Relaxed structures from a DFT study of these cases:
- an O vacancy with 2 N in place of 2 O beside it near the interface of amorphous HfO2 on amorphous In2O3
- an O vacancy near the interface of amorphous HfO2 on amorphous In2O3

They can include metastable forms and reference structures, such as a clean host or a free molecule. Learned potentials proposed many of the starting structures, and made any amorphous part.

A periodic cell (Hf40In52N2O155, charge +2), relaxed in r2SCAN:
249
Lattice="11 0 0 0 11 0 0 0 26.2338" pbc="T T T"
O 7.758 3.725 0.022
O 10.867 9.543 0.018
O 9.53 7.219 0.311
Hf 7.709 8.169 0.262
O 5.785 9.451 0.317
O 10.985 4.606 0.419
Hf 5.731 5.433 0.378
In 1.85 5.692 0.525
O 4 6.393 0.463
O 1.028 0.884 0.565
In 9.789 0.27 0.653
O 7.691 0.937 0.746
O 2.714 3.706 0.994
O 2.745 9.741 1.094
In 4.155 8.257 1.338
In 5.699 0.337 1.432
In 0.744 2.941 1.418
O 3.76 1.3 1.604
O 6.645 7.059 1.626
O 8.643 9.423 1.671
O 9.882 2.021 1.909
In 10.774 8.338 1.886
O 1.63 7.284 2.019
In 7.896 2.876 2.081
O 5.588 4.58 2.158
In 2.105 0.189 2.464
O 6.082 2.006 2.676
In 4.179 3.071 2.725
O 1.005 4.796 2.899
O 0.213 10.184 3.056
O 8.216 4.687 3.165
O 1.353 1.987 3.293
O 4.307 7.5 3.344
O 5.631 10.195 3.291
In 7.511 9.227 3.359
In 6.441 5.98 3.485
In 10.139 5.368 3.607
O 10.064 7.488 3.728
In 2.379 6.44 3.766
In 10.283 1.463 3.937
O 8.244 1.974 4.107
O 3.495 4.532 4.181
O 7.168 7.612 4.504
O 2.683 10.567 4.499
In 6.325 0.957 4.599
O 4.319 2.014 4.67
In 1.573 3.629 4.661
O 10.427 3.457 4.79
In 4.253 9.058 4.818
In 0.794 9.579 5.022
O 7.887 10.438 4.986
O 2.262 8.046 5.244
In 8.242 3.642 5.42
O 6.369 5.047 5.428
O 1.27 5.614 5.556
O 10.727 0.466 5.689
O 9.206 5.526 5.66
In 8.949 7.549 5.659
In 4.776 3.723 5.834
In 3.187 0.872 6.139
O 6.673 2.432 6.219
O 5.097 10.719 6.196
O 1.829 2.572 6.444
O 10.374 8.894 6.478
O 4.609 7.937 6.633
In 9.001 10.566 6.676
In 10.745 4.918 6.945
In 2.595 6.738 6.975
In 5.99 6.356 7.134
O 4.146 5.214 7.245
O 7.551 7.905 7.198
O 9.641 3.094 7.413
In 0.322 1.589 7.521
O 4.199 2.338 7.487
O 1.88 10.893 7.611
In 5.997 1.366 7.86
In 5.71 9.344 7.873
O 1.52 5.004 8.121
O 7.401 10.77 8.095
O 10.027 6.415 8.275
O 10.128 0.096 8.404
In 2.935 3.613 8.516
O 7.251 5.171 8.584
O 1.663 7.677 8.577
In 0.385 9.292 8.564
O 4.701 10.961 9.041
In 8.249 7.167 9.07
O 5.921 7.677 9.154
In 8.696 3.515 9.266
O 1.492 2.157 9.355
In 2.663 0.35 9.602
O 6.607 2.407 9.589
In 0.624 6.052 9.663
O 9.544 8.857 9.707
In 8.611 10.798 9.986
O 4.048 4.24 10.141
O 10.409 4.35 10.054
In 6.029 4.51 10.16
O 1.357 9.968 10.415
O 9.314 1.784 10.564
In 5.551 0.911 10.854
O 6.668 10.117 10.907
In 0.347 2.811 11.075
O 7.811 4.236 11.236
O 7.897 7.235 11.184
In 5.718 8.014 11.194
O 3.576 1.236 11.331
O 0.402 7.108 11.435
O 3.581 7.439 11.351
O 1.651 4.676 11.508
In 3.596 5.415 11.847
In 9.625 8.264 11.791
O 5.725 5.893 11.895
In 1.939 8.6 11.853
O 8.97 10.303 12.13
In 8.332 2.558 12.298
O 6.623 1.395 12.57
In 7.679 5.706 12.742
O 0.91 1.581 12.79
O 10.173 3.673 12.851
In 0.174 5.466 12.85
In 2.965 2.283 13.042
O 4.262 3.889 13.211
O 5.915 8.749 13.17
O 0.136 8.959 13.245
In 7.119 10.436 13.196
O 9.368 6.773 13.449
O 3.102 9.223 13.466
In 10.3 10.856 13.597
O 9.182 1.648 13.991
O 1.55 3.896 14.184
O 7.16 4.06 14.218
O 3.652 1.059 14.611
Hf 0.079 2.638 14.622
O 0.673 6.361 14.685
Hf 4.575 8.319 14.672
N 4.035 6.287 14.814
In 2.193 10.497 14.78
O 8.983 9.501 14.895
Hf 5.169 4.333 14.966
Hf 10.382 7.922 15.054
O 6.936 0.483 15.177
O 0.475 0.571 15.177
Hf 7.935 2.438 15.53
Hf 2.224 5.372 15.549
O 9.679 3.79 15.6
O 6.313 8.267 15.738
O 1.063 8.847 15.689
O 3.507 3.776 15.975
N 3.464 7.04 16.039
O 3.839 9.787 16.026
Hf 4.946 0.712 16.185
O 5.894 2.678 16.206
O 9.125 6.696 16.407
O 9.193 1.15 16.515
O 0.916 2.504 16.587
O 5.983 5.412 16.616
Hf 8.204 10.403 16.639
Hf 7.108 7.163 17.085
Hf 2.41 8.514 17.169
Hf 9.386 4.821 17.298
O 10.158 9.93 17.346
O 8.031 3.309 17.439
O 1.717 5.064 17.423
O 6.098 10.532 17.369
Hf 0.125 0.768 17.477
O 3.749 1.24 17.676
Hf 2.555 3.081 17.727
O 1.694 10.434 17.776
O 8.134 8.685 17.932
Hf 6.293 4.084 18.063
O 0.769 7.5 18.053
O 7.743 5.595 18.438
O 4.416 3.591 18.533
O 10.603 4.507 18.784
O 8.08 10.995 18.753
Hf 10.169 8.585 18.903
O 1.514 1.654 18.966
O 6.055 7.713 18.953
O 3.285 9.03 19.004
O 10.107 1.623 19.079
Hf 6.558 9.755 19.146
Hf 2.96 0.132 19.34
Hf 1.244 5.859 19.363
O 3.168 6.28 19.629
O 2.127 3.898 19.652
O 9.052 7.29 19.969
O 4.94 10.628 20.019
Hf 0.224 2.985 20.151
O 6.113 4.546 20.158
O 10.398 9.998 20.262
Hf 8.896 0.712 20.437
Hf 7.191 6.451 20.352
Hf 4.113 3.701 20.532
O 0.48 7.574 20.54
Hf 3.954 7.799 20.462
O 3.736 1.726 20.747
O 7.156 1.888 20.676
O 7.217 10.248 21.084
O 0.31 4.983 21.162
O 1.936 10.783 21.162
O 8.499 5.153 21.312
O 9.564 2.555 21.382
O 5.528 7.058 21.396
Hf 5.635 0.811 21.609
Hf 0.825 9.192 21.763
Hf 7.439 3.562 21.885
Hf 9.928 6.576 21.869
O 1.1 2.514 21.973
O 3.21 4.758 21.963
O 2.733 8.166 21.972
O 7.85 7.574 22.113
O 5.351 2.896 22.236
O 9.307 0.191 22.414
O 10.015 8.58 22.66
Hf 2.471 1.124 22.815
O 4.228 10.971 22.762
Hf 8.083 9.615 22.907
Hf 1.343 4.483 23.004
O 6.396 4.969 23.049
O 0.746 6.539 23.098
Hf 10.221 1.834 23.315
Hf 6.372 6.965 23.414
O 6.767 0.446 23.521
O 8.199 2.944 23.607
Hf 4.429 4.455 23.613
O 6.157 8.975 23.637
O 0.803 0.63 23.79
O 2.97 2.878 23.806
O 4.464 6.535 23.802
O 1.151 9.093 23.831
O 9.365 6.293 23.948
O 10.795 3.694 24.004
Hf 2.57 7.367 23.975
O 2.499 5.271 24.508
Hf 4.988 10.36 24.577
Hf 10.458 7.926 24.726
O 8.572 9.049 24.823
O 3.113 0.508 24.869
O 3.498 8.963 24.926
O 9.334 1.206 25.049
Hf 7.39 1.837 25.128
In 9.409 4.731 25.329
O 6.873 6.626 25.365
O 5.039 3.903 25.466
O 5.463 1.145 25.627
O 1.258 7.369 25.596
Hf 1.751 10.181 25.558
In 3.555 2.3 25.884

A periodic cell (Hf40In52N2O155, charge +1, net moment 1 μB), relaxed in r2SCAN:
249
Lattice="11 0 0 0 11 0 0 0 26.2338" pbc="T T T"
O 7.784 3.667 0.001
O 10.87 9.514 0.015
O 9.522 7.188 0.307
Hf 7.712 8.151 0.265
O 5.797 9.45 0.289
O 10.99 4.58 0.413
Hf 5.676 5.447 0.378
O 3.962 6.413 0.471
O 1.038 0.855 0.563
In 1.833 5.686 0.568
In 9.804 0.246 0.66
O 7.703 0.898 0.743
O 2.718 3.692 0.991
O 2.765 9.71 1.098
In 5.708 0.33 1.426
In 0.75 2.921 1.423
In 4.22 8.262 1.385
O 3.764 1.282 1.599
O 6.578 7.094 1.627
O 8.648 9.39 1.673
O 9.884 2.002 1.904
In 10.758 8.328 1.905
O 1.595 7.271 2.045
In 7.905 2.875 2.081
O 5.58 4.58 2.147
In 2.113 0.164 2.468
O 6.087 2.002 2.661
In 4.181 3.057 2.726
O 1.009 4.775 2.889
O 8.227 4.715 3.09
O 0.203 10.181 3.051
O 1.355 1.966 3.288
O 5.622 10.17 3.26
O 4.294 7.481 3.369
In 7.505 9.213 3.366
In 6.457 5.958 3.485
In 10.14 5.35 3.604
O 10.056 7.474 3.739
In 2.373 6.432 3.783
In 10.277 1.446 3.937
O 8.239 1.993 4.105
O 3.497 4.512 4.18
O 7.162 7.595 4.507
O 2.676 10.55 4.495
In 6.322 0.947 4.596
O 4.326 1.99 4.664
In 1.579 3.608 4.659
O 10.433 3.441 4.784
In 4.243 9.04 4.84
In 0.784 9.569 5.027
O 7.887 10.45 4.968
O 2.25 8.038 5.262
O 6.382 5.013 5.423
In 8.253 3.609 5.475
O 9.203 5.504 5.649
O 1.278 5.594 5.555
O 10.716 0.453 5.691
In 8.946 7.529 5.667
In 4.778 3.699 5.837
In 3.188 0.85 6.142
O 6.672 2.4 6.233
O 5.087 10.681 6.188
O 1.83 2.552 6.441
O 10.365 8.88 6.487
O 4.597 7.903 6.65
In 8.988 10.546 6.68
In 10.752 4.905 6.935
In 2.602 6.724 6.988
In 5.991 6.328 7.134
O 4.147 5.183 7.25
O 7.542 7.888 7.197
O 9.636 3.089 7.413
In 0.32 1.572 7.522
O 4.199 2.311 7.489
O 1.873 10.873 7.615
In 5.999 1.348 7.883
In 5.698 9.32 7.884
O 1.518 4.986 8.127
O 7.393 10.743 8.107
O 10.014 6.39 8.268
O 10.12 0.086 8.408
In 2.938 3.594 8.518
O 7.256 5.15 8.59
O 1.66 7.662 8.588
In 0.386 9.285 8.561
In 8.24 7.155 9.073
O 4.697 10.941 9.056
O 5.926 7.653 9.167
In 8.707 3.512 9.278
O 1.488 2.142 9.36
In 2.659 0.334 9.61
O 6.604 2.388 9.614
In 0.608 6.048 9.652
O 9.545 8.837 9.711
In 8.609 10.783 9.988
O 4.048 4.221 10.147
O 10.411 4.35 10.093
In 6.032 4.492 10.165
O 1.347 9.956 10.428
O 9.323 1.772 10.575
In 5.542 0.901 10.873
O 6.661 10.103 10.932
In 0.35 2.784 11.084
O 7.897 7.22 11.196
In 5.718 7.996 11.204
O 7.812 4.221 11.255
O 3.563 1.216 11.354
O 0.413 7.08 11.443
O 3.585 7.417 11.36
O 1.664 4.619 11.552
In 9.632 8.243 11.788
In 1.946 8.58 11.847
In 3.598 5.391 11.851
O 5.723 5.873 11.911
O 8.975 10.28 12.134
In 8.334 2.537 12.306
O 6.622 1.381 12.592
O 0.892 1.533 12.811
In 0.17 5.439 12.846
In 7.676 5.694 12.752
O 10.18 3.642 12.875
In 2.954 2.272 13.055
O 4.268 3.868 13.229
O 5.923 8.72 13.189
In 7.121 10.415 13.191
O 0.142 8.935 13.252
O 9.375 6.753 13.455
O 3.104 9.193 13.476
In 10.322 10.845 13.578
O 9.178 1.619 14.003
O 1.562 3.846 14.209
O 7.164 4.037 14.245
O 3.649 1.037 14.624
Hf 0.077 2.605 14.636
O 0.673 6.322 14.693
Hf 4.576 8.291 14.678
N 4.036 6.261 14.829
In 2.193 10.471 14.781
O 8.993 9.475 14.907
Hf 5.175 4.308 14.975
Hf 10.388 7.899 15.047
O 0.473 0.537 15.198
O 6.937 0.458 15.192
Hf 7.934 2.409 15.537
O 9.683 3.76 15.615
Hf 2.227 5.341 15.554
O 1.07 8.815 15.697
O 6.31 8.237 15.755
O 3.515 3.75 15.992
O 3.84 9.76 16.033
N 3.467 7.011 16.054
Hf 4.948 0.686 16.188
O 5.896 2.651 16.222
O 9.126 6.666 16.413
O 9.196 1.122 16.526
O 0.918 2.476 16.604
O 5.983 5.388 16.633
Hf 8.21 10.374 16.639
Hf 7.116 7.133 17.091
Hf 2.417 8.483 17.174
Hf 9.389 4.793 17.305
O 8.034 3.281 17.45
O 1.719 5.036 17.43
O 10.162 9.901 17.356
O 6.096 10.5 17.375
Hf 0.131 0.736 17.483
O 3.752 1.21 17.685
Hf 2.559 3.052 17.733
O 1.697 10.402 17.789
O 8.137 8.658 17.941
Hf 6.297 4.056 18.07
O 0.774 7.471 18.063
O 7.748 5.566 18.448
O 4.422 3.558 18.544
O 10.607 4.48 18.792
O 8.082 10.969 18.756
Hf 10.175 8.557 18.909
O 1.519 1.623 18.977
O 6.06 7.684 18.967
O 3.294 8.998 19.012
O 10.112 1.595 19.082
Hf 6.562 9.727 19.146
Hf 2.965 0.102 19.345
Hf 1.249 5.832 19.368
O 3.174 6.253 19.633
O 2.132 3.87 19.657
O 9.059 7.259 19.973
O 4.944 10.599 20.025
Hf 0.23 2.956 20.154
O 6.117 4.518 20.165
O 10.402 9.971 20.269
Hf 8.901 0.684 20.437
Hf 7.195 6.423 20.358
Hf 4.118 3.67 20.54
O 0.487 7.547 20.549
Hf 3.962 7.768 20.471
O 7.159 1.86 20.675
O 3.738 1.696 20.753
O 7.222 10.219 21.083
O 0.316 4.958 21.166
O 1.942 10.75 21.167
O 8.504 5.125 21.317
O 9.57 2.528 21.379
O 5.531 7.018 21.408
Hf 5.642 0.78 21.615
Hf 0.833 9.162 21.774
Hf 7.444 3.532 21.886
Hf 9.933 6.549 21.874
O 1.107 2.489 21.975
O 3.216 4.734 21.965
O 2.74 8.131 21.982
O 7.854 7.549 22.111
O 5.356 2.866 22.239
O 9.308 0.165 22.413
O 10.019 8.555 22.664
Hf 2.477 1.096 22.819
O 4.231 10.944 22.761
Hf 8.082 9.591 22.908
Hf 1.348 4.457 23.01
O 6.405 4.936 23.055
O 0.745 6.511 23.107
Hf 10.225 1.806 23.315
Hf 6.39 6.932 23.425
O 6.771 0.406 23.516
O 8.204 2.896 23.595
Hf 4.433 4.429 23.616
O 6.155 8.941 23.63
O 0.807 0.598 23.782
O 2.975 2.851 23.808
O 4.482 6.505 23.825
O 1.156 9.062 23.838
O 9.357 6.27 23.946
O 10.793 3.67 23.999
Hf 2.579 7.336 23.991
O 2.506 5.244 24.505
Hf 4.996 10.334 24.58
Hf 10.46 7.901 24.731
O 8.567 9.021 24.822
O 3.118 0.481 24.872
O 3.504 8.941 24.915
O 9.348 1.169 25.046
Hf 7.407 1.809 25.137
In 9.412 4.714 25.335
O 6.879 6.593 25.379
O 5.03 3.898 25.475
O 5.47 1.137 25.614
O 1.257 7.34 25.6
Hf 1.764 10.146 25.571
In 3.555 2.277 25.888

A periodic cell (Hf40In52N2O155), relaxed in r2SCAN:
249
Lattice="11 0 0 0 11 0 0 0 26.2338" pbc="T T T"
O 9.523 7.181 0.289
Hf 7.713 8.146 0.251
O 5.797 9.452 0.271
O 10.984 4.577 0.395
Hf 5.688 5.443 0.361
In 1.837 5.671 0.531
O 3.969 6.401 0.454
O 1.018 0.858 0.562
In 9.796 0.245 0.682
O 7.694 0.895 0.742
O 2.704 3.685 0.98
O 2.757 9.713 1.084
In 5.698 0.332 1.42
In 0.729 2.92 1.418
In 4.215 8.259 1.358
O 3.755 1.286 1.596
O 6.558 7.097 1.594
O 8.646 9.391 1.646
O 9.852 2.014 1.93
In 10.767 8.318 1.878
O 1.603 7.252 2.003
In 7.882 2.921 2.093
O 5.604 4.563 2.125
In 2.096 0.164 2.462
O 6.095 1.989 2.668
In 4.197 3.057 2.711
O 0.992 4.756 2.876
O 8.228 4.8 2.991
O 0.198 10.161 3.014
O 5.59 10.18 3.244
O 1.314 1.959 3.285
O 4.306 7.474 3.344
In 7.484 9.267 3.332
In 6.434 5.98 3.467
In 10.125 5.35 3.574
In 2.386 6.435 3.739
O 10.072 7.473 3.712
In 10.235 1.506 3.976
O 3.519 4.522 4.141
O 8.216 2.119 4.157
O 7.131 7.64 4.46
O 2.653 10.578 4.491
In 6.314 0.979 4.628
In 1.619 3.598 4.62
O 4.323 2.009 4.665
In 4.232 9.058 4.807
O 10.459 3.489 4.858
O 7.911 10.519 4.913
In 0.759 9.576 5
O 2.245 8.058 5.2
O 6.386 5.03 5.418
O 1.337 5.606 5.514
In 8.218 3.656 5.594
O 9.202 5.546 5.639
In 8.913 7.566 5.588
O 10.689 0.465 5.694
In 4.779 3.705 5.843
In 3.186 0.859 6.148
O 5.069 10.674 6.157
O 6.651 2.409 6.301
O 1.825 2.575 6.432
O 10.342 8.875 6.475
O 4.574 7.911 6.635
In 8.955 10.541 6.679
In 10.811 4.877 6.805
In 2.623 6.75 6.919
O 4.117 5.192 7.212
In 5.963 6.343 7.152
O 7.538 7.91 7.153
In 0.297 1.607 7.52
O 4.184 2.312 7.508
O 9.675 3.163 7.503
O 1.86 10.906 7.623
In 5.651 9.365 7.868
In 6.001 1.405 7.999
O 1.476 5.002 8.116
O 7.377 10.761 8.119
O 10.098 0.111 8.401
O 9.805 6.023 8.425
O 1.569 7.692 8.448
In 2.922 3.623 8.512
In 0.412 9.392 8.53
O 7.181 5.167 8.601
In 8.168 7.251 9.057
O 5.927 7.707 9.149
O 4.676 10.928 9.082
In 8.985 4.021 9.321
O 1.469 2.162 9.351
In 2.666 0.371 9.619
In 0.586 6.178 9.554
O 9.595 8.807 9.667
O 6.444 2.315 9.804
In 8.615 10.83 9.99
O 4.036 4.372 10.072
In 6.046 4.389 10.188
O 1.377 9.948 10.416
O 9.392 1.84 10.548
O 10.641 4.52 10.493
In 5.478 0.831 10.995
O 6.666 10.081 10.962
In 0.372 2.645 11.133
O 7.896 4.247 11.233
O 7.918 7.239 11.184
In 5.739 7.989 11.209
O 3.502 1.23 11.402
O 0.55 7.031 11.441
O 3.611 7.406 11.371
In 9.694 8.213 11.744
O 1.891 4.203 11.874
In 3.643 5.384 11.868
O 5.764 5.855 11.889
In 1.989 8.596 11.86
O 9.022 10.261 12.089
In 8.352 2.507 12.266
O 6.668 1.336 12.643
In 0.197 5.319 12.715
In 7.689 5.698 12.757
O 0.861 1.417 12.879
In 2.89 2.412 13.049
O 10.192 3.554 12.963
O 5.952 8.685 13.211
O 0.16 8.913 13.221
In 7.191 10.365 13.215
O 4.367 3.875 13.251
O 9.414 6.726 13.398
O 3.137 9.219 13.478
In 10.348 10.83 13.564
O 9.138 1.56 14.012
O 7.182 4.048 14.273
O 1.562 3.738 14.373
O 3.637 1.092 14.622
O 0.702 6.279 14.585
Hf 0.045 2.543 14.694
Hf 4.585 8.293 14.686
N 4.04 6.264 14.838
In 2.204 10.516 14.754
O 8.987 9.443 14.878
Hf 5.194 4.31 15
Hf 10.415 7.845 14.985
O 6.92 0.426 15.216
O 0.453 0.485 15.259
Hf 7.919 2.382 15.529
Hf 2.219 5.332 15.544
O 9.664 3.719 15.646
O 1.072 8.785 15.664
O 6.314 8.248 15.78
O 3.536 3.772 16.035
O 3.827 9.771 16.025
N 3.467 7.014 16.055
Hf 4.935 0.689 16.172
O 5.892 2.639 16.227
O 9.128 6.635 16.391
O 9.181 1.098 16.537
Hf 8.203 10.347 16.63
O 0.887 2.437 16.674
O 5.98 5.391 16.664
Hf 7.133 7.116 17.084
Hf 2.411 8.479 17.151
Hf 9.382 4.766 17.314
O 10.15 9.869 17.346
O 1.683 5.023 17.415
O 6.078 10.497 17.389
Hf 0.117 0.7 17.51
O 8.02 3.259 17.465
O 3.731 1.194 17.681
Hf 2.55 3.035 17.731
O 1.68 10.374 17.811
O 8.135 8.636 17.95
Hf 6.295 4.042 18.084
O 0.773 7.457 18.055
O 7.754 5.554 18.457
O 4.427 3.518 18.559
O 10.596 4.467 18.807
O 8.085 10.945 18.758
Hf 10.176 8.541 18.899
O 1.515 1.595 19.015
O 6.055 7.671 18.975
O 3.305 8.982 18.998
O 10.096 1.59 19.092
Hf 6.552 9.717 19.139
Hf 2.963 0.086 19.343
Hf 1.244 5.818 19.354
O 2.128 3.858 19.647
O 3.173 6.228 19.619
O 9.065 7.244 19.973
O 4.939 10.589 20.034
Hf 0.227 2.94 20.155
O 6.115 4.51 20.172
O 10.407 9.96 20.258
Hf 8.891 0.674 20.438
Hf 7.195 6.415 20.354
Hf 3.967 7.745 20.448
Hf 4.114 3.654 20.542
O 0.49 7.531 20.538
O 7.154 1.853 20.672
O 3.733 1.684 20.765
O 7.215 10.216 21.083
O 0.317 4.946 21.167
O 1.944 10.736 21.174
O 8.502 5.116 21.319
O 9.564 2.52 21.385
O 5.526 6.995 21.407
Hf 5.638 0.769 21.615
Hf 0.835 9.146 21.757
Hf 7.443 3.522 21.886
Hf 9.935 6.537 21.864
O 1.103 2.479 21.978
O 3.212 4.728 21.962
O 2.747 8.117 21.964
O 7.849 7.547 22.101
O 5.354 2.859 22.241
O 9.309 0.155 22.413
O 10.019 8.546 22.651
Hf 2.474 1.085 22.816
O 4.229 10.938 22.763
Hf 8.078 9.584 22.901
Hf 1.344 4.449 23.004
O 6.405 4.925 23.058
O 0.747 6.509 23.095
Hf 10.22 1.799 23.32
Hf 6.387 6.926 23.413
O 6.769 0.395 23.518
O 8.201 2.884 23.594
Hf 4.432 4.421 23.611
O 6.149 8.932 23.623
O 0.805 0.598 23.792
O 2.971 2.845 23.802
O 4.481 6.497 23.822
O 1.161 9.061 23.818
O 9.36 6.265 23.931
O 10.786 3.668 23.993
Hf 2.58 7.334 23.973
O 2.501 5.24 24.499
Hf 4.997 10.329 24.58
Hf 10.461 7.899 24.713
O 8.564 9.012 24.807
O 3.115 0.476 24.87
O 3.5 8.935 24.907
O 9.348 1.168 25.056
Hf 7.404 1.804 25.143
In 9.4 4.717 25.329
O 6.894 6.58 25.359
O 5.022 3.891 25.468
O 5.463 1.137 25.61
O 1.256 7.34 25.58
Hf 1.754 10.144 25.559
In 3.546 2.275 25.882
O 7.77 3.667 26.222
O 10.863 9.514 26.224

A periodic cell (Hf40In52N2O155, charge +4), relaxed in HSE06:
249
Lattice="11 0 0 0 11 0 0 0 26.2338" pbc="T T T"
O 7.747 3.734 0.024
O 10.864 9.589 0.061
Hf 5.628 5.546 0.345
Hf 7.656 8.22 0.296
O 3.895 6.494 0.387
O 9.476 7.292 0.376
O 5.706 9.509 0.356
O 10.869 4.603 0.484
O 0.959 0.947 0.562
In 9.726 0.288 0.668
O 7.662 0.963 0.741
In 1.724 5.71 0.68
O 2.63 3.761 0.896
O 2.702 9.895 1.066
In 3.979 8.327 1.333
In 0.697 2.92 1.363
In 5.667 0.388 1.453
O 3.742 1.407 1.62
O 6.586 7.053 1.579
O 8.587 9.481 1.688
In 10.769 8.406 1.909
O 9.849 2.012 1.955
O 1.678 7.404 2.039
In 7.898 2.906 2.064
O 5.514 4.642 2.103
In 2.081 0.249 2.493
O 6.103 2.051 2.69
In 4.222 3.105 2.757
O 1.031 4.896 2.863
O 0.224 10.201 3.086
O 8.179 4.724 3.166
O 1.306 2.044 3.264
O 4.298 7.569 3.325
O 5.609 10.287 3.322
In 6.359 6.058 3.44
In 7.473 9.345 3.376
In 10.127 5.377 3.536
O 10.085 7.463 3.686
In 2.384 6.501 3.773
In 10.262 1.543 3.998
O 8.242 2.075 4.141
O 3.505 4.566 4.156
O 7.183 7.664 4.418
O 2.672 10.62 4.513
In 6.329 1.022 4.632
In 1.624 3.648 4.612
O 4.329 2.063 4.682
O 10.475 3.546 4.812
In 4.247 9.114 4.822
In 0.799 9.621 5.04
O 7.899 10.532 4.98
O 2.274 8.093 5.236
In 8.108 3.794 5.307
O 6.313 5.122 5.377
O 1.343 5.629 5.532
In 8.931 7.565 5.563
O 10.72 0.498 5.711
O 9.211 5.552 5.66
In 4.768 3.75 5.855
In 3.211 0.899 6.152
O 6.665 2.515 6.242
O 5.095 10.742 6.182
O 1.83 2.574 6.415
O 10.342 8.882 6.424
O 4.623 7.97 6.63
In 9.014 10.56 6.677
In 10.812 4.82 6.783
In 2.638 6.748 6.913
O 4.139 5.246 7.216
In 5.974 6.376 7.154
O 7.571 7.868 7.151
O 4.218 2.34 7.485
In 0.361 1.567 7.565
O 9.849 3.11 7.606
O 1.906 10.888 7.627
In 6.044 1.4 7.889
In 5.717 9.386 7.862
O 1.499 4.957 8.099
O 7.427 10.77 8.069
O 10.164 0.039 8.407
O 9.825 5.968 8.434
O 1.551 7.643 8.409
In 2.914 3.574 8.501
O 7.201 5.179 8.581
In 0.456 9.351 8.578
In 8.207 7.223 9.04
O 4.739 10.933 9.035
O 5.95 7.731 9.147
In 9.038 4.017 9.286
O 1.555 2.081 9.385
In 0.611 6.113 9.526
In 2.741 0.287 9.625
O 6.536 2.273 9.686
O 9.633 8.75 9.68
O 4.111 4.215 10.024
In 8.695 10.764 10
In 6.114 4.299 10.116
O 1.525 9.818 10.413
O 10.672 4.443 10.488
O 9.489 1.681 10.617
In 5.596 0.821 10.897
O 6.81 10.117 10.886
In 0.442 2.56 11.153
O 7.967 4.134 11.168
O 7.927 7.152 11.153
In 5.761 7.816 11.195
O 3.627 1.089 11.39
O 0.553 7.006 11.369
O 3.659 7.227 11.493
O 1.868 4.204 11.835
In 3.677 5.16 11.803
O 5.807 5.671 11.843
In 9.721 8.102 11.762
In 2.057 8.477 11.909
O 9.104 10.089 12.141
In 8.45 2.429 12.278
O 6.713 1.331 12.6
In 0.154 5.234 12.574
In 7.736 5.57 12.685
O 0.936 1.249 12.847
O 10.283 3.399 12.952
In 2.986 2.016 13.131
O 6.006 8.692 13.092
In 7.236 10.37 13.116
O 4.295 3.658 13.274
O 9.456 6.575 13.321
O 0.307 8.738 13.312
O 3.229 9.13 13.509
In 10.44 10.614 13.611
O 9.219 1.339 13.988
O 7.272 3.819 14.156
O 1.683 3.422 14.322
O 0.794 6.107 14.41
N 4.827 6.149 14.562
Hf 4.782 8.293 14.632
O 3.704 0.737 14.712
Hf 0.1 2.31 14.651
Hf 5.359 3.966 14.905
O 9.217 9.229 14.939
N 3.696 6.48 14.962
Hf 10.527 7.623 15.047
In 2.237 10.131 14.975
O 6.994 0.155 15.163
O 0.563 0.293 15.296
Hf 2.121 5 15.414
Hf 7.985 2.105 15.513
O 9.701 3.433 15.603
O 6.444 8.258 15.779
O 1.3 8.389 15.882
O 5.921 2.365 16.138
O 3.633 3.766 16.065
O 9.191 6.265 16.138
Hf 4.969 0.501 16.285
O 3.834 9.368 16.275
O 6.051 5.199 16.545
O 9.177 0.919 16.596
O 0.946 2.338 16.649
Hf 8.292 10.077 16.627
Hf 7.268 6.958 16.971
Hf 9.401 4.56 17.21
O 1.555 4.976 17.25
O 7.988 3.111 17.4
O 10.281 9.89 17.395
O 6.229 10.432 17.477
Hf 0.138 0.671 17.587
O 8.559 8.278 17.577
O 3.649 1.088 17.652
Hf 2.587 2.976 17.731
Hf 2.332 8.419 17.68
Hf 6.349 3.976 18.08
O 0.5 7.424 18.091
O 1.663 10.207 18.171
O 7.831 5.442 18.394
O 4.492 3.361 18.582
O 6.336 7.626 18.749
O 10.578 4.391 18.769
O 8.226 10.335 18.949
O 1.517 1.619 19.048
O 2.865 6.693 18.958
Hf 10.084 8.653 19.001
O 10.045 1.551 19.091
Hf 1.052 5.811 19.265
Hf 6.364 9.641 19.287
O 3.571 9.048 19.411
Hf 3.017 0.139 19.544
O 2.171 3.96 19.569
O 5.054 0.018 19.919
O 9.019 7.299 20.019
Hf 0.189 2.933 20.149
O 6.089 4.599 20.095
Hf 7.193 6.459 20.305
O 10.433 10.068 20.409
Hf 8.861 0.613 20.465
Hf 4.131 3.682 20.512
O 7.187 1.909 20.631
O 0.467 7.611 20.589
Hf 3.683 7.421 20.686
O 3.602 1.765 20.889
O 0.314 4.988 21.113
O 5.55 7.368 21.199
O 7.105 10.293 21.189
O 8.52 5.173 21.297
O 1.939 10.784 21.28
O 9.543 2.544 21.373
O 3.445 5.272 21.57
Hf 5.669 0.889 21.666
Hf 7.47 3.593 21.852
Hf 9.886 6.62 21.915
Hf 0.759 9.224 21.851
O 1.017 2.53 21.971
O 7.826 7.619 22.129
O 2.623 8.191 22.113
O 5.386 2.975 22.166
O 9.248 0.237 22.449
O 9.959 8.609 22.723
O 4.242 0.028 22.782
Hf 2.486 1.197 22.781
O 6.357 5.118 22.869
Hf 1.286 4.515 22.954
Hf 8.048 9.66 22.97
O 0.683 6.551 23.103
Hf 10.206 1.873 23.309
O 2.98 3.095 23.435
Hf 6.36 7.06 23.408
Hf 4.4 4.622 23.498
O 6.757 0.523 23.573
O 8.186 3.023 23.607
O 4.436 6.697 23.713
O 6.142 9.056 23.703
O 0.793 0.67 23.793
O 1.054 9.101 23.948
O 10.802 3.754 23.996
O 9.311 6.322 23.993
Hf 2.498 7.42 24.084
O 2.545 5.323 24.328
Hf 4.954 10.429 24.613
O 3.088 0.733 24.841
Hf 10.398 7.951 24.797
O 3.403 9.113 24.943
O 8.539 9.101 24.878
O 9.337 1.277 25.066
Hf 7.39 1.888 25.141
O 5.011 4.026 25.328
In 9.371 4.739 25.32
O 6.815 6.688 25.338
Hf 1.677 10.378 25.522
O 1.15 7.24 25.634
O 5.448 1.227 25.661
In 3.634 2.425 25.899
